Relaxed structures from a DFT study of O on Se's site in free-standing monolayer 1T-SnSe2

They can include metastable forms and reference structures, such as a clean host or a free molecule. Learned potentials proposed many of the starting structures, and made any amorphous part.

A slab (OSe71Sn36, charge +2), relaxed in r2SCAN+rVV10:
108
Lattice="22.8928 0 0 -11.4464 19.8258 0 0 0 19" pbc="T T F"
Se 1.219 1.253 7.558
Se 21.671 1.253 7.56
Se 0.003 4.667 7.869
Se 3.765 4.373 7.955
Se 7.624 4.397 8.023
Se 15.275 4.396 8.022
Se 19.134 4.375 7.954
Se 5.643 1.03 8.13
Se 17.262 1.031 8.13
Se 9.531 1.085 8.091
Se 13.371 1.085 8.09
Se 11.45 4.403 8.053
Se 5.711 7.713 8.065
Se 9.54 7.724 8.073
Se 13.36 7.724 8.071
Se 17.19 7.714 8.063
Se -1.908 7.789 8.068
Se 1.918 7.788 8.07
Se 7.632 11.033 8.14
Se 11.45 11.04 8.138
Se 15.268 11.033 8.138
Se -3.821 11.054 8.145
Se 3.829 11.053 8.147
Se 0.005 11.046 8.157
Se -5.743 14.35 8.187
Se -1.91 14.334 8.189
Se 1.92 14.334 8.19
Se 5.751 14.35 8.189
Se 9.547 14.352 8.194
Se 13.354 14.352 8.193
Se -3.84 17.616 8.198
Se 0.005 17.609 8.166
Se 3.851 17.616 8.199
Se -7.673 17.703 8.241
Se 7.683 17.703 8.242
Se 11.451 17.677 8.243
Sn -1.704 3.319 9.408
Sn 1.71 3.322 9.41
Sn 5.676 3.324 9.546
Sn 17.224 3.325 9.543
Sn 9.531 3.318 9.629
Sn 13.369 3.319 9.628
Sn -3.777 6.589 9.595
Sn 3.786 6.589 9.599
Sn 7.622 6.605 9.62
Sn 11.451 6.609 9.635
Sn 15.278 6.605 9.618
Sn 0.003 6.699 9.634
Sn 7.681 0.008 9.714
Sn 11.451 0.006 9.694
Sn 15.221 0.009 9.714
Sn -5.714 9.9 9.696
Sn -1.914 9.938 9.717
Sn 1.922 9.937 9.719
Sn 5.722 9.9 9.699
Sn 9.541 9.903 9.692
Sn 13.36 9.903 9.691
Sn 0.008 0.143 9.76
Sn -3.812 13.213 9.76
Sn 0.004 13.221 9.764
Sn 3.821 13.213 9.762
Sn 7.645 13.206 9.756
Sn 11.45 13.206 9.756
Sn 15.257 13.205 9.754
Sn -5.699 16.483 9.798
Sn -1.894 16.518 9.771
Sn 1.904 16.518 9.772
Sn 5.707 16.484 9.801
Sn 9.576 16.523 9.789
Sn 13.326 16.522 9.788
Sn -7.431 19.71 9.934
Sn 7.444 19.711 9.935
O 0.005 2.25 10.276
Se 3.539 2.209 11.041
Se 19.364 2.21 11.042
Se -1.838 5.381 11.126
Se 1.846 5.381 11.128
Se 7.551 2.229 11.204
Se 11.451 2.225 11.224
Se 15.35 2.229 11.202
Se 5.673 5.462 11.169
Se 9.522 5.498 11.207
Se 13.379 5.498 11.205
Se 17.227 5.463 11.166
Se -3.796 8.749 11.25
Se 7.623 8.773 11.25
Se 15.278 8.773 11.248
Se 3.804 8.749 11.252
Se 0.004 8.799 11.281
Se 11.451 8.785 11.253
Se -5.724 12.101 11.316
Se -1.906 12.106 11.332
Se 1.914 12.106 11.333
Se 5.732 12.101 11.319
Se 9.544 12.099 11.318
Se 13.358 12.099 11.316
Se -1.889 18.754 11.31
Se 1.899 18.754 11.311
Se -9.587 18.897 11.316
Se 9.599 18.898 11.315
Se -3.802 15.41 11.361
Se 0.004 15.425 11.353
Se 3.81 15.41 11.363
Se 11.451 15.429 11.379
Se -7.645 15.464 11.356
Se 7.654 15.465 11.358
Se -5.619 18.701 11.442
Se 5.63 18.702 11.442

A slab (OSe71Sn36, charge +2), relaxed in r2SCAN+rVV10:
108
Lattice="22.8928 0 0 -11.4464 19.8258 0 0 0 19" pbc="T T F"
Se 1.977 1.062 7.694
Se 20.914 1.061 7.696
Se -0.001 4.487 7.695
Se 5.785 1.102 7.941
Se 17.107 1.101 7.942
Se 3.836 4.419 7.881
Se 19.056 4.418 7.88
Se -1.939 7.765 7.941
Se 1.939 7.765 7.943
Se -7.601 17.569 7.94
Se 7.598 17.568 7.944
Se 11.445 17.597 7.88
Se 9.564 1.119 8.093
Se 13.328 1.119 8.094
Se 7.662 4.42 8.053
Se 11.446 4.418 8.124
Se 15.229 4.419 8.054
Se 5.75 7.732 8.056
Se 9.551 7.718 8.128
Se 13.34 7.718 8.127
Se 17.141 7.731 8.053
Se -3.844 11.028 8.093
Se 0 11.045 8.066
Se 3.843 11.029 8.096
Se 7.64 11.009 8.126
Se 11.445 10.999 8.128
Se 15.251 11.008 8.124
Se -5.725 14.287 8.092
Se -1.914 14.315 8.12
Se 1.913 14.315 8.122
Se 5.724 14.287 8.096
Se 9.533 14.284 8.055
Se 13.357 14.284 8.053
Se -3.79 17.608 8.064
Se -0.001 17.63 8.12
Se 3.789 17.607 8.067
Sn -0.001 0.159 9.271
Sn -1.77 3.225 9.273
Sn 1.769 3.225 9.272
Sn 3.812 0.001 9.399
Sn 19.078 0.001 9.404
Sn -0.001 6.607 9.402
Sn 5.671 3.303 9.515
Sn 17.22 3.303 9.515
Sn -3.789 6.566 9.515
Sn 3.787 6.565 9.518
Sn -9.564 16.566 9.515
Sn 9.562 16.567 9.518
Sn -1.904 9.912 9.618
Sn 1.902 9.912 9.621
Sn -5.723 16.526 9.616
Sn 5.721 16.526 9.621
Sn -3.82 19.823 9.617
Sn 3.818 19.822 9.618
Sn 9.526 3.306 9.698
Sn 13.365 3.306 9.699
Sn 7.625 6.606 9.66
Sn 11.446 6.613 9.72
Sn 15.266 6.606 9.66
Sn 5.718 9.902 9.702
Sn 9.541 9.911 9.721
Sn 13.35 9.911 9.72
Sn 17.173 9.902 9.699
Sn -3.812 13.22 9.713
Sn -0.001 13.22 9.695
Sn 3.809 13.22 9.716
Sn 7.637 13.227 9.702
Sn 11.446 13.223 9.661
Sn 15.254 13.226 9.697
Sn -1.906 16.52 9.694
Sn 1.904 16.52 9.695
Sn -0.001 19.82 9.713
O -0.001 2.204 9.986
Se 3.621 2.195 10.979
Se 19.269 2.195 10.98
Se -1.806 5.345 10.98
Se 1.803 5.345 10.98
Se -9.629 18.896 10.979
Se 9.627 18.895 10.98
Se -0.002 8.712 11.138
Se -5.811 18.775 11.135
Se 5.808 18.775 11.138
Se 7.526 2.205 11.19
Se 15.365 2.206 11.19
Se 5.654 5.467 11.156
Se 17.237 5.468 11.155
Se -3.767 8.72 11.19
Se 3.764 8.721 11.193
Se -7.686 15.509 11.189
Se 7.684 15.509 11.193
Se 11.446 15.499 11.156
Se 11.445 2.2 11.276
Se 9.51 5.5 11.274
Se 13.381 5.5 11.274
Se 7.61 8.791 11.276
Se 11.446 8.811 11.306
Se 15.281 8.791 11.274
Se -5.722 12.118 11.276
Se -1.902 12.077 11.257
Se 1.898 12.078 11.259
Se 5.72 12.117 11.279
Se 9.546 12.143 11.276
Se 13.346 12.144 11.274
Se -3.847 15.447 11.256
Se -0.002 15.421 11.278
Se 3.843 15.446 11.26
Se -1.947 18.738 11.257
Se 1.943 18.738 11.258

A slab (OSe71Sn36, charge +2), relaxed in r2SCAN+rVV10:
108
Lattice="22.8928 0 0 -11.4464 19.8258 0 0 0 19" pbc="T T F"
Se 0.001 4.643 7.726
Se 3.87 4.388 7.927
Se 19.023 4.388 7.933
Se -1.969 7.81 7.914
Se 1.97 7.812 7.912
Se 11.446 17.481 7.895
Se 7.658 4.395 8.024
Se 15.237 4.394 8.029
Se 5.755 7.723 7.981
Se 9.55 7.706 8.023
Se 13.345 7.705 8.025
Se 17.14 7.722 7.984
Se 7.635 11.014 8.031
Se 11.447 10.998 8.023
Se 15.259 11.013 8.031
Se -3.838 11.062 8.028
Se 0 11.061 8.018
Se 3.839 11.063 8.028
Se 9.524 14.284 8.023
Se 13.369 14.283 8.022
Se 1.883 1.127 8.094
Se 5.718 1.091 8.086
Se 9.537 1.092 8.096
Se 13.358 1.091 8.099
Se 17.175 1.091 8.092
Se 21.007 1.124 8.097
Se 11.448 4.393 8.055
Se -5.728 14.335 8.07
Se -1.912 14.343 8.082
Se 1.914 14.343 8.083
Se 5.728 14.336 8.073
Se -7.63 17.625 8.06
Se -3.819 17.632 8.101
Se 0.001 17.63 8.109
Se 3.82 17.632 8.106
Se 7.629 17.624 8.065
O -0.004 3.412 9.13
Sn 0.001 6.725 9.383
Sn 11.445 19.557 9.387
Sn 2.154 3.326 9.544
Sn 20.739 3.326 9.548
Sn -3.833 6.662 9.511
Sn 3.835 6.661 9.506
Sn 5.793 3.312 9.606
Sn 9.556 3.305 9.646
Sn 13.338 3.305 9.649
Sn 17.102 3.312 9.612
Sn 7.646 6.616 9.589
Sn 11.447 6.608 9.618
Sn 15.248 6.616 9.593
Sn -5.729 9.923 9.6
Sn 5.73 9.922 9.599
Sn 9.541 9.903 9.609
Sn 13.353 9.903 9.609
Sn -1.921 9.962 9.57
Sn 1.922 9.961 9.57
Sn -3.817 13.228 9.649
Sn 0 13.236 9.646
Sn 7.623 13.193 9.632
Sn 11.447 13.181 9.599
Sn 15.271 13.193 9.631
Sn 9.509 16.446 9.596
Sn 13.384 16.446 9.593
Sn 3.818 13.227 9.651
Sn -5.708 16.504 9.667
Sn -1.903 16.522 9.685
Sn 1.903 16.522 9.687
Sn 5.708 16.503 9.673
Sn -7.593 19.782 9.664
Sn -3.797 19.816 9.685
Sn 0 19.823 9.687
Sn 3.798 19.816 9.691
Sn 7.593 19.78 9.671
Se -1.84 5.474 11
Se 1.843 5.471 10.997
Se 5.677 5.514 11.133
Se 17.217 5.515 11.139
Se -3.796 8.791 11.148
Se 0.001 8.762 11.101
Se 3.798 8.789 11.146
Se -9.613 18.751 11.146
Se 9.614 18.75 11.15
Se 3.782 2.182 11.235
Se 7.616 2.215 11.236
Se 11.446 2.211 11.248
Se 15.278 2.215 11.241
Se 19.114 2.182 11.241
Se 9.525 5.514 11.198
Se 13.368 5.514 11.201
Se 7.619 8.801 11.179
Se 11.447 8.808 11.192
Se 15.275 8.803 11.181
Se -5.724 12.102 11.214
Se -1.902 12.098 11.209
Se 1.903 12.097 11.21
Se 5.725 12.101 11.215
Se 9.544 12.108 11.194
Se 13.35 12.109 11.194
Se -7.648 15.42 11.222
Se 7.649 15.418 11.225
Se 11.448 15.423 11.159
Se -3.818 15.41 11.253
Se 0 15.412 11.259
Se 3.818 15.409 11.257
Se -5.734 18.711 11.259
Se -1.91 18.724 11.271
Se 1.909 18.723 11.274
Se 5.734 18.71 11.266

A slab (OSe71Sn36), relaxed in r2SCAN+rVV10:
108
Lattice="22.8928 0 0 -11.4464 19.8258 0 0 0 19" pbc="T T F"
Se 1.966 1.069 7.796
Se 20.931 1.069 7.791
Se 0.001 4.472 7.794
Se 3.809 4.401 7.92
Se 19.086 4.403 7.916
Se 11.45 17.63 7.917
Se 5.749 1.096 7.969
Se 9.543 1.095 8.031
Se 13.346 1.095 8.025
Se 17.144 1.097 7.957
Se 7.63 4.4 7.993
Se 11.446 4.398 8.012
Se 15.262 4.402 7.988
Se -1.916 7.736 7.964
Se 1.917 7.734 7.963
Se 5.719 7.711 7.99
Se 9.538 7.709 7.999
Se 13.356 7.71 8
Se 17.175 7.714 7.992
Se -3.814 11.024 8.034
Se -0.001 11.027 8.031
Se 3.813 11.022 8.026
Se 7.625 11.017 8.011
Se 11.448 11.015 8.001
Se 15.27 11.019 8.018
Se -5.715 14.317 8.037
Se 5.715 14.315 8.023
Se 9.537 14.32 7.988
Se 13.36 14.321 7.995
Se -7.612 17.602 7.97
Se -3.806 17.617 8.037
Se 3.804 17.616 8.024
Se 7.615 17.603 7.956
Se -1.907 14.321 8.059
Se 1.903 14.32 8.052
Se -0.003 17.619 8.054
Sn 0 0.153 9.376
Sn -1.773 3.228 9.376
Sn 1.774 3.228 9.379
Sn 3.813 0.001 9.492
Sn 19.079 0.001 9.48
Sn 5.673 3.306 9.529
Sn 17.22 3.306 9.521
Sn 0 6.608 9.487
Sn 3.793 6.564 9.526
Sn 19.1 6.564 9.525
Sn 9.566 16.563 9.521
Sn 13.327 16.563 9.529
Sn 7.625 0.003 9.598
Sn 11.447 0.003 9.62
Sn 15.268 0.003 9.585
Sn 9.525 3.307 9.588
Sn 13.368 3.307 9.584
Sn 7.62 6.602 9.563
Sn 11.447 6.606 9.574
Sn 15.273 6.602 9.563
Sn -1.907 9.907 9.595
Sn 1.908 9.906 9.591
Sn 5.719 9.9 9.585
Sn 9.537 9.913 9.574
Sn 13.356 9.914 9.577
Sn 17.174 9.9 9.592
Sn -3.818 13.216 9.628
Sn 0 13.215 9.632
Sn 3.818 13.216 9.616
Sn 7.64 13.228 9.583
Sn 11.446 13.229 9.565
Sn 15.253 13.228 9.594
Sn -5.729 16.526 9.601
Sn -1.91 16.523 9.635
Sn 1.91 16.523 9.627
Sn 5.729 16.525 9.584
O -0.001 2.205 10.099
Se 3.665 2.199 11.038
Se 19.226 2.197 11.03
Se -1.829 5.381 11.033
Se 1.829 5.382 11.035
Se -9.611 18.856 11.037
Se 9.607 18.855 11.03
Se 7.573 2.216 11.147
Se 15.322 2.213 11.138
Se 5.691 5.49 11.124
Se 17.202 5.486 11.12
Se -3.795 8.753 11.146
Se 0.002 8.767 11.138
Se 3.796 8.755 11.143
Se 7.67 15.466 11.137
Se 11.444 15.457 11.122
Se -5.762 18.748 11.144
Se 5.762 18.746 11.129
Se 11.448 2.216 11.174
Se 9.528 5.511 11.153
Se 13.366 5.509 11.152
Se 7.628 8.8 11.152
Se 11.445 8.811 11.152
Se 15.264 8.798 11.155
Se -5.734 12.108 11.182
Se -1.91 12.098 11.196
Se 1.914 12.099 11.191
Se 5.735 12.11 11.171
Se 9.545 12.123 11.152
Se 13.344 12.123 11.157
Se -3.831 15.426 11.199
Se 0.003 15.421 11.209
Se 3.834 15.426 11.186
Se -7.672 15.466 11.15
Se -1.919 18.738 11.196
Se 1.923 18.737 11.188

A slab (OSe71Sn36, charge +1, net moment 1 μB), relaxed in r2SCAN+rVV10:
108
Lattice="22.8928 0 0 -11.4464 19.8258 0 0 0 19" pbc="T T F"
Se 1.968 1.068 7.764
Se 20.923 1.068 7.765
Se -0.001 4.479 7.768
Se 3.816 4.408 7.909
Se 19.075 4.409 7.915
Se 11.446 17.62 7.905
Se 5.762 1.098 7.957
Se 17.129 1.1 7.961
Se 7.641 4.405 8.011
Se 15.252 4.407 8.018
Se -1.925 7.748 7.967
Se 1.922 7.748 7.963
Se 5.727 7.72 8.012
Se 9.543 7.711 8.036
Se 13.353 7.711 8.041
Se 17.165 7.72 8.021
Se 7.627 11.016 8.048
Se 11.448 11.01 8.036
Se 9.532 14.309 8.009
Se 13.361 14.309 8.011
Se -7.608 17.591 7.957
Se -3.8 17.614 8.044
Se 3.798 17.615 8.045
Se 7.606 17.591 7.957
Se 9.552 1.104 8.052
Se 13.341 1.104 8.054
Se 11.447 4.402 8.051
Se -3.824 11.025 8.06
Se -0.002 11.033 8.051
Se 3.822 11.026 8.055
Se 15.267 11.015 8.054
Se -5.718 14.306 8.055
Se -1.909 14.318 8.081
Se 1.907 14.318 8.08
Se 5.716 14.306 8.052
Se 0 17.624 8.078
Sn -0.001 0.156 9.342
Sn -1.771 3.227 9.349
Sn 1.771 3.227 9.347
Sn 3.812 0.002 9.458
Sn 19.079 0.002 9.458
Sn 5.672 3.305 9.522
Sn 17.22 3.305 9.529
Sn -3.79 6.565 9.532
Sn 0 6.607 9.465
Sn 3.79 6.566 9.525
Sn -9.565 16.565 9.521
Sn 9.563 16.565 9.52
Sn 7.625 0 9.603
Sn 15.266 0 9.607
Sn 9.525 3.307 9.629
Sn 13.367 3.307 9.633
Sn 7.623 6.604 9.59
Sn 11.446 6.61 9.62
Sn 15.27 6.604 9.6
Sn -5.719 9.901 9.637
Sn -1.906 9.91 9.614
Sn 1.905 9.91 9.61
Sn 5.718 9.902 9.629
Sn 9.539 9.912 9.616
Sn 13.353 9.913 9.621
Sn 7.638 13.228 9.627
Sn 11.446 13.226 9.59
Sn 15.253 13.228 9.631
Sn -5.726 16.527 9.605
Sn 5.725 16.526 9.605
Sn 11.446 -0.001 9.657
Sn -3.814 13.219 9.661
Sn -0.001 13.218 9.658
Sn 3.813 13.219 9.659
Sn -1.908 16.522 9.654
Sn 1.907 16.522 9.655
O -0.001 2.204 10.066
Se 3.649 2.197 11.021
Se 19.244 2.196 11.024
Se -1.819 5.366 11.028
Se 1.821 5.367 11.024
Se -9.618 18.87 11.019
Se 9.617 18.869 11.019
Se 5.68 5.482 11.135
Se 17.212 5.481 11.143
Se 0.001 8.745 11.149
Se 11.445 15.47 11.132
Se -5.782 18.759 11.141
Se 5.781 18.758 11.142
Se 7.554 2.212 11.162
Se 11.445 2.21 11.213
Se 15.337 2.211 11.167
Se 9.521 5.509 11.192
Se 13.368 5.509 11.196
Se -3.786 8.742 11.173
Se 3.786 8.742 11.166
Se 7.624 8.797 11.191
Se 11.445 8.812 11.199
Se 15.267 8.798 11.198
Se -5.731 12.115 11.217
Se -1.907 12.093 11.224
Se 1.907 12.093 11.222
Se 5.73 12.113 11.213
Se 9.548 12.129 11.19
Se 13.343 12.131 11.193
Se -3.837 15.436 11.219
Se -0.001 15.422 11.236
Se 3.836 15.435 11.219
Se -7.678 15.483 11.163
Se 7.677 15.482 11.161
Se -1.931 18.737 11.217
Se 1.929 18.736 11.219

A slab (OSe71Sn36), relaxed in HSE06:
108
Lattice="22.9362 0 0 -11.4681 19.8634 0 0 0 19" pbc="T T F"
Se 1.968 1.072 7.812
Se 20.969 1.072 7.812
Se 0 4.478 7.813
Se 3.818 4.412 7.943
Se 19.117 4.412 7.942
Se 11.468 17.662 7.941
Se 5.759 1.102 7.984
Se 17.178 1.102 7.985
Se 7.647 4.414 8.023
Se 11.468 4.412 8.05
Se 15.289 4.414 8.023
Se -1.922 7.746 7.985
Se 1.922 7.746 7.985
Se 5.735 7.727 8.023
Se 9.558 7.726 8.044
Se 13.378 7.726 8.044
Se 17.201 7.727 8.023
Se 0 11.043 8.046
Se 7.643 11.037 8.05
Se 11.468 11.034 8.043
Se 15.293 11.037 8.05
Se 9.555 14.344 8.023
Se 13.381 14.344 8.022
Se -7.631 17.637 7.984
Se 7.632 17.637 7.984
Se -3.815 17.652 8.045
Se 3.815 17.652 8.046
Se 9.562 1.103 8.051
Se 13.374 1.103 8.051
Se -3.825 11.04 8.051
Se 3.825 11.04 8.051
Se -5.731 14.341 8.051
Se -1.911 14.346 8.066
Se 1.911 14.346 8.066
Se 5.731 14.341 8.051
Se 0 17.656 8.066
Sn 0 0.158 9.382
Sn -1.776 3.232 9.383
Sn 1.776 3.232 9.384
Sn 3.821 0.001 9.493
Sn 19.116 0.001 9.494
Sn 5.683 3.313 9.536
Sn 17.252 3.314 9.536
Sn 0 6.618 9.494
Sn 3.8 6.576 9.536
Sn 19.136 6.576 9.536
Sn 9.585 16.596 9.535
Sn 13.352 16.596 9.535
Sn 7.639 0.004 9.596
Sn 11.468 0.003 9.624
Sn 15.297 0.004 9.597
Sn 9.543 3.314 9.605
Sn 13.393 3.314 9.604
Sn 7.634 6.615 9.587
Sn 11.468 6.62 9.605
Sn 15.302 6.615 9.587
Sn -1.911 9.924 9.596
Sn 1.911 9.924 9.597
Sn 5.73 9.918 9.605
Sn 9.555 9.933 9.605
Sn 13.381 9.933 9.605
Sn 17.206 9.918 9.604
Sn -3.825 13.241 9.623
Sn 0 13.239 9.626
Sn 3.825 13.241 9.623
Sn 7.655 13.253 9.604
Sn 11.468 13.256 9.587
Sn 15.281 13.253 9.604
Sn -5.74 16.557 9.596
Sn -1.914 16.554 9.626
Sn 1.914 16.554 9.626
Sn 5.74 16.557 9.596
O 0 2.206 10.09
Se 3.671 2.202 11.026
Se 19.266 2.202 11.027
Se -1.831 5.388 11.026
Se 1.831 5.388 11.027
Se -9.628 18.894 11.026
Se 9.629 18.894 11.026
Se 7.584 2.215 11.139
Se 15.353 2.216 11.139
Se 5.697 5.496 11.123
Se 17.239 5.496 11.123
Se -3.799 8.771 11.139
Se 0 8.784 11.127
Se 3.799 8.771 11.139
Se -7.683 15.499 11.138
Se 7.684 15.499 11.139
Se 11.468 15.493 11.123
Se -5.772 18.782 11.126
Se 5.772 18.782 11.127
Se 11.468 2.215 11.173
Se 9.543 5.517 11.163
Se 13.393 5.518 11.163
Se 7.638 8.817 11.163
Se 11.468 8.829 11.169
Se 15.298 8.817 11.163
Se -5.741 12.135 11.172
Se -1.913 12.123 11.178
Se 1.913 12.123 11.178
Se 5.741 12.135 11.172
Se 9.563 12.151 11.163
Se 13.373 12.151 11.163
Se 0 15.449 11.188
Se -3.837 15.456 11.178
Se 3.837 15.456 11.178
Se -1.924 18.769 11.178
Se 1.924 18.769 11.178

A slab (OSe71Sn36, charge -1, net moment 1 μB), relaxed in r2SCAN+rVV10:
108
Lattice="22.8928 0 0 -11.4464 19.8258 0 0 0 19" pbc="T T F"
Se 1.948 1.079 7.807
Se 20.939 1.078 7.809
Se -0.002 4.459 7.81
Se 3.802 4.402 7.939
Se 19.086 4.401 7.94
Se 11.443 17.636 7.936
Se 5.751 1.106 7.969
Se 9.532 1.105 8.023
Se 13.358 1.105 8.025
Se 17.138 1.106 7.973
Se 7.624 4.394 8
Se 11.445 4.401 8.018
Se 15.265 4.394 8.001
Se -1.927 7.736 7.976
Se 1.923 7.736 7.976
Se 5.706 7.715 8.003
Se 9.542 7.715 8.007
Se 13.347 7.715 8.006
Se 17.182 7.714 8.002
Se -3.816 11.01 8.027
Se -0.002 11.022 8.029
Se 3.812 11.011 8.03
Se 7.622 11.019 8.021
Se 11.444 11.009 8.006
Se 15.266 11.018 8.018
Se -5.729 14.323 8.023
Se -1.899 14.325 8.04
Se 1.896 14.325 8.042
Se 5.724 14.323 8.028
Se 9.526 14.33 8
Se 13.361 14.33 7.998
Se -7.621 17.597 7.968
Se -3.811 17.621 8.022
Se -0.001 17.613 8.039
Se 3.808 17.621 8.026
Se 7.616 17.597 7.973
Sn -0.002 0.158 9.399
Sn -1.773 3.227 9.403
Sn 1.769 3.227 9.402
Sn 3.808 0.004 9.499
Sn 19.08 0.005 9.503
Sn 5.668 3.306 9.541
Sn 17.22 3.307 9.543
Sn -0.002 6.605 9.506
Sn 3.788 6.564 9.545
Sn 19.101 6.564 9.544
Sn 9.563 16.568 9.541
Sn 13.325 16.567 9.538
Sn 7.621 0.005 9.589
Sn 11.444 0.004 9.611
Sn 15.267 0.005 9.593
Sn 9.522 3.308 9.591
Sn 13.366 3.308 9.592
Sn 7.616 6.603 9.575
Sn 11.444 6.608 9.581
Sn 15.272 6.603 9.575
Sn -1.909 9.906 9.596
Sn 1.904 9.906 9.597
Sn 5.716 9.901 9.596
Sn 9.535 9.915 9.583
Sn 13.354 9.915 9.581
Sn 17.173 9.901 9.594
Sn -3.82 13.217 9.612
Sn -0.002 13.216 9.619
Sn 3.816 13.217 9.617
Sn 7.637 13.23 9.594
Sn 11.444 13.233 9.573
Sn 15.251 13.23 9.59
Sn -5.732 16.528 9.589
Sn -1.913 16.524 9.615
Sn 1.908 16.524 9.618
Sn 5.728 16.528 9.594
O -0.002 2.204 10.135
Se 3.667 2.208 11.055
Se 7.573 2.212 11.148
Se 19.222 2.209 11.058
Se -1.842 5.378 11.059
Se 1.837 5.378 11.059
Se 5.681 5.484 11.139
Se 17.207 5.485 11.14
Se -0.003 8.783 11.148
Se -7.668 15.466 11.147
Se 11.445 15.469 11.136
Se -5.752 18.741 11.14
Se 5.747 18.741 11.145
Se -9.619 18.85 11.053
Se 9.615 18.849 11.056
Se 11.444 2.223 11.176
Se 15.315 2.212 11.15
Se 9.535 5.506 11.161
Se 13.354 5.507 11.162
Se -3.798 8.761 11.153
Se 3.793 8.76 11.154
Se 7.627 8.811 11.164
Se 11.445 8.813 11.158
Se 15.262 8.812 11.162
Se -5.742 12.109 11.176
Se -1.905 12.099 11.188
Se 1.899 12.099 11.19
Se 5.738 12.108 11.18
Se 9.537 12.12 11.162
Se 13.353 12.121 11.16
Se -3.832 15.437 11.184
Se -0.003 15.423 11.193
Se 3.826 15.437 11.188
Se 7.664 15.466 11.151
Se -1.93 18.73 11.183
Se 1.924 18.731 11.186

A slab (OSe71Sn36, charge -1, net moment 1 μB), relaxed in r2SCAN+rVV10:
108
Lattice="22.8928 0 0 -11.4464 19.8258 0 0 0 19" pbc="T T F"
Se 1.956 1.077 7.799
Se 20.942 1.078 7.798
Se 0.002 4.462 7.798
Se 3.812 4.405 7.937
Se 19.085 4.405 7.936
Se 11.448 17.631 7.936
Se 5.759 1.108 7.974
Se 9.538 1.109 8.04
Se 13.359 1.109 8.04
Se 17.138 1.108 7.974
Se 7.633 4.399 8.019
Se 11.448 4.407 8.046
Se 15.263 4.398 8.018
Se -1.926 7.74 7.973
Se 1.93 7.74 7.974
Se 5.717 7.718 8.019
Se 9.549 7.717 8.041
Se 13.347 7.717 8.04
Se 17.179 7.718 8.017
Se -3.817 11.011 8.039
Se 0.002 11.024 8.033
Se 3.821 11.012 8.041
Se 7.632 11.018 8.047
Se 11.448 11.007 8.041
Se 15.265 11.017 8.046
Se -5.728 14.32 8.04
Se 5.731 14.321 8.041
Se 9.532 14.325 8.019
Se 13.365 14.325 8.018
Se -7.616 17.594 7.974
Se -3.807 17.621 8.033
Se 3.811 17.621 8.033
Se 7.62 17.594 7.974
Se -1.897 14.326 8.05
Se 1.902 14.326 8.051
Se 0.002 17.616 8.05
Sn 0.002 0.158 9.388
Sn -1.768 3.228 9.39
Sn 1.773 3.228 9.391
Sn 3.813 0.005 9.498
Sn 19.084 0.005 9.497
Sn 5.672 3.308 9.546
Sn 17.225 3.308 9.546
Sn -3.788 6.565 9.545
Sn 0.002 6.606 9.497
Sn 3.792 6.565 9.546
Sn -9.564 16.568 9.546
Sn 9.568 16.569 9.546
Sn 7.625 0.006 9.6
Sn 11.448 0.005 9.626
Sn 15.272 0.006 9.6
Sn 9.526 3.309 9.614
Sn 13.371 3.309 9.614
Sn 7.62 6.604 9.6
Sn 11.448 6.609 9.617
Sn 15.277 6.604 9.598
Sn -5.716 9.902 9.614
Sn -1.905 9.907 9.599
Sn 1.909 9.907 9.6
Sn 5.72 9.902 9.615
Sn 9.539 9.916 9.618
Sn 13.358 9.916 9.617
Sn -7.638 13.231 9.614
Sn -3.816 13.218 9.626
Sn 0.002 13.216 9.626
Sn 3.82 13.218 9.627
Sn 7.642 13.231 9.615
Sn 11.448 13.234 9.599
Sn -5.728 16.529 9.6
Sn -1.909 16.525 9.626
Sn 1.912 16.525 9.626
Sn 5.732 16.529 9.6
O 0.002 2.207 10.121
Se 3.666 2.21 11.051
Se 19.231 2.21 11.051
Se -1.834 5.377 11.05
Se 1.838 5.377 11.051
Se 17.219 5.483 11.149
Se 0.002 8.78 11.146
Se -5.751 18.744 11.147
Se 5.755 18.744 11.147
Se -9.617 18.855 11.051
Se 9.621 18.855 11.05
Se 7.572 2.211 11.161
Se 11.449 2.221 11.196
Se 15.325 2.211 11.161
Se 5.678 5.482 11.15
Se 9.535 5.505 11.191
Se 13.362 5.505 11.19
Se -3.789 8.758 11.16
Se 3.792 8.758 11.162
Se 7.626 8.812 11.191
Se 11.448 8.814 11.196
Se 15.271 8.811 11.19
Se -5.735 12.11 11.196
Se -1.899 12.098 11.195
Se 1.902 12.098 11.196
Se 5.739 12.111 11.197
Se 9.539 12.125 11.191
Se 13.358 12.125 11.191
Se -3.827 15.439 11.196
Se 0.002 15.422 11.202
Se 3.832 15.439 11.196
Se -7.665 15.472 11.161
Se 7.669 15.472 11.162
Se 11.449 15.476 11.15
Se -1.927 18.731 11.196
Se 1.931 18.731 11.196
